Relaxed surfaces of AgPd3Sn4 (P63/mmc)

Miller indices refer to the conventional cell with roughly a = 8.4 Å, c = 5.6 Å. A slab's termination, or an adsorbate's site, needn't be the most stable one. Unless it was free, the lattice is the bulk crystal's, which may come from another functional.

A (10-10) slab (4 Ag, 12 Pd and 16 Sn atoms), relaxed in r2SCAN with the first 12 atoms held:
32
Lattice="5.652 0 0 0 8.2457 0 0 0 27.5528" pbc="T T F"
Pd 0 0 11.961
Pd 2.826 0 11.961
Ag 0 4.123 11.961
Ag 2.826 4.123 11.961
Sn 1.413 1.956 13.212
Sn 1.413 6.29 13.212
Sn 4.239 0 14.341
Sn 4.239 4.123 14.463
Pd 0 2.061 15.531
Pd 2.826 2.061 15.531
Pd 0 6.184 15.531
Pd 2.826 6.184 15.531
Sn 4.239 0 7.468
Sn 4.239 4.123 7.572
Pd 2.831 2.028 8.466
Pd 5.647 2.028 8.466
Pd 2.831 6.218 8.466
Pd 5.647 6.218 8.466
Sn 1.413 4.123 9.412
Sn 1.413 0 9.576
Sn 4.239 1.961 10.757
Sn 4.239 6.284 10.757
Sn 1.413 0 16.567
Sn 1.413 4.123 16.626
Sn 4.239 2.102 17.912
Sn 4.239 6.144 17.912
Pd 0.015 4.123 18.933
Pd 2.811 4.123 18.933
Ag 0.004 0 19.101
Ag 2.822 0 19.101
Sn 1.413 2.216 20.147
Sn 1.413 6.03 20.147

A (11-20) slab (6 Ag, 18 Pd and 24 Sn atoms), relaxed in r2SCAN:
48
Lattice="5.652 0 0 0 14.282 0 0 0 26.7686" pbc="T T F"
Sn 1.298 1.925 7.766
Sn 4.124 12.357 7.766
Pd 2.712 -0.001 9.133
Pd 5.538 0.001 9.133
Sn 1.301 4.619 9.058
Pd 4.127 4.784 9.064
Ag 2.714 7.141 9.06
Ag 5.54 7.141 9.06
Pd 1.301 9.498 9.064
Sn 4.127 9.663 9.058
Sn 4.123 2.222 9.397
Sn 1.297 12.06 9.397
Sn 1.301 1.254 11.184
Sn 4.127 13.028 11.184
Pd 2.698 3.602 11.334
Pd 5.553 3.597 11.333
Pd 2.727 10.685 11.333
Pd 5.524 10.68 11.334
Sn 4.129 5.954 11.426
Sn 1.303 8.328 11.426
Ag 2.713 -0.001 13.384
Ag 5.539 0.001 13.384
Sn 4.125 2.547 13.384
Sn 1.296 4.741 13.384
Pd 2.714 7.137 13.384
Pd 5.54 7.145 13.384
Sn 4.122 9.541 13.384
Sn 1.299 11.735 13.384
Sn 4.129 5.954 15.343
Sn 1.303 8.328 15.343
Pd 2.698 3.602 15.434
Pd 5.553 3.597 15.436
Pd 2.727 10.685 15.436
Pd 5.524 10.68 15.434
Sn 1.301 1.254 15.585
Sn 4.127 13.028 15.585
Sn 4.123 2.222 17.371
Sn 1.297 12.06 17.371
Pd 2.712 -0.001 17.636
Pd 5.538 0.001 17.636
Sn 1.301 4.619 17.71
Pd 4.127 4.784 17.704
Ag 2.714 7.141 17.709
Ag 5.54 7.141 17.709
Pd 1.301 9.498 17.704
Sn 4.127 9.663 17.71
Sn 1.298 1.925 19.003
Sn 4.124 12.357 19.003

A (30-31) slab (10 Ag, 30 Pd and 40 Sn atoms), relaxed in r2SCAN with the first 33 atoms held:
80
Lattice="8.2457 0 0 4.1229 18.3984 0 0 0 26.4655" pbc="T T F"
Sn 8.246 4.663 11.039
Pd 2.061 9.032 11.587
Pd 6.184 9.032 11.587
Pd 4.123 18.231 11.587
Ag 8.246 18.231 11.587
Sn 4.123 13.401 12.136
Sn 8.246 13.353 12.248
Sn 6.079 16.443 12.192
Sn 10.413 16.443 12.192
Ag 4.123 2.437 12.684
Pd 8.246 2.437 12.684
Pd 6.184 11.637 12.684
Pd 10.307 11.637 12.684
Sn 4.123 9.92 13.12
Sn 1.956 6.83 13.177
Sn 6.29 6.83 13.177
Sn 8.246 9.872 13.233
Ag 4.123 5.042 13.781
Pd 8.246 5.042 13.781
Pd 6.184 14.241 13.781
Pd 10.307 14.241 13.781
Sn 8.246 0.211 14.33
Sn 4.123 0.164 14.442
Sn 1.956 3.254 14.386
Sn 6.29 3.254 14.386
Ag 4.123 7.646 14.878
Pd 8.246 7.646 14.878
Pd 6.184 16.845 14.878
Pd 10.307 16.845 14.878
Sn 4.123 15.129 15.314
Sn 6.29 12.039 15.37
Sn 10.201 12.039 15.37
Sn 8.246 15.081 15.426
Sn 8.105 2.372 7.911
Sn 4.026 3.306 7.95
Pd 2.311 1.241 8.345
Pd 5.624 1.271 8.302
Sn 8.005 17.541 8.345
Sn 6.109 14.986 8.65
Sn 10.406 14.695 8.823
Sn 4.547 17.76 8.817
Ag 8.33 10.311 8.906
Pd 1.77 3.812 9.314
Pd 6.347 3.799 9.369
Ag 8.127 13.014 9.351
Pd 4.258 13.077 9.459
Pd 10.295 17.322 9.659
Sn 8.226 7.876 10.049
Sn 5.951 11.172 9.979
Sn 10.639 11.282 9.997
Sn 4.125 8.132 10.084
Pd 4.175 15.617 10.525
Pd 2.114 6.373 10.57
Pd 6.104 6.357 10.584
Ag 8.183 15.574 10.551
Sn 4.08 4.581 10.776
Sn 6.27 1.592 10.911
Sn 1.968 1.638 10.961
Pd 8.321 10.267 15.88
Pd 1.992 0.985 16.007
Pd 6.237 1.06 15.963
Ag 4.05 10.271 15.967
Sn 8.333 5.338 16.474
Sn 1.934 8.369 16.6
Sn 6.316 8.747 16.636
Sn 3.933 5.469 16.702
Pd 2.081 3.629 16.999
Pd 6.071 3.676 16.99
Pd 8.133 12.883 17.007
Ag 4.289 12.838 17.071
Sn 4.103 1.933 17.497
Sn 8.208 2.045 17.546
Pd 6.218 6.375 17.554
Sn 6.255 17.061 17.578
Sn 10.411 17.328 17.58
Pd 8.589 15.424 18.072
Ag 3.983 15.401 18.196
Sn 10.227 13.331 18.543
Sn 6.4 14.035 18.711
Pd 8.266 18.121 18.825

A (21-30) slab (8 Ag, 24 Pd and 32 Sn atoms), relaxed in r2SCAN with the first 25 atoms held:
64
Lattice="5.652 0 0 0 21.8161 0 0 0 26.0036" pbc="T T F"
Sn 1.413 20.917 10.845
Sn 4.239 7.712 11.179
Sn 4.239 18.699 11.272
Pd 0 5.454 11.721
Pd 2.826 5.454 11.721
Pd 0 16.362 11.721
Pd 2.826 16.362 11.721
Sn 1.413 14.025 12.171
Sn 1.413 3.196 12.264
Sn 4.239 11.807 12.598
Sn 4.239 0.739 12.736
Ag 0 9.35 13.071
Ag 2.826 9.35 13.071
Pd 0 20.258 13.071
Pd 2.826 20.258 13.071
Sn 1.413 17.96 13.406
Sn 1.413 6.892 13.544
Sn 4.239 15.503 13.878
Sn 4.239 4.675 13.971
Pd 0 2.337 14.42
Pd 2.826 2.337 14.42
Pd 0 13.245 14.42
Pd 2.826 13.245 14.42
Sn 1.413 0 14.87
Sn 1.413 10.988 14.963
Sn 4.239 17.587 7.611
Ag 0.028 15.128 7.812
Ag 2.798 15.128 7.812
Sn 1.413 12.636 8.023
Sn 4.239 10.799 8.636
Sn 4.239 21.562 8.734
Pd 2.829 8.515 9.094
Pd 5.649 8.515 9.094
Pd 0.001 19.339 9.092
Pd 2.825 19.339 9.092
Sn 1.413 17.067 9.442
Sn 1.413 6.248 9.506
Sn 4.239 4.077 9.876
Sn 4.239 14.671 10.161
Ag 0.006 1.584 10.39
Ag 2.82 1.584 10.39
Pd 0.013 12.411 10.385
Pd 2.813 12.411 10.385
Sn 1.413 10.091 10.678
Sn 4.239 19.615 15.295
Sn 4.239 8.597 15.559
Pd 2.831 6.27 15.72
Pd 5.647 6.27 15.72
Ag 2.834 17.201 15.765
Ag 5.644 17.201 15.765
Sn 1.413 4.012 16
Sn 1.413 14.802 16.119
Sn 4.239 1.417 16.583
Sn 4.239 12.591 16.727
Pd 0.018 21.01 16.998
Pd 2.808 21.01 16.998
Pd 0.007 10.314 17.147
Pd 2.82 10.314 17.147
Sn 1.413 8.013 17.234
Sn 1.413 18.777 17.716
Pd 2.847 14.303 18.248
Pd 5.631 14.303 18.248
Sn 4.239 16.633 18.226
Sn 1.413 12.085 18.63
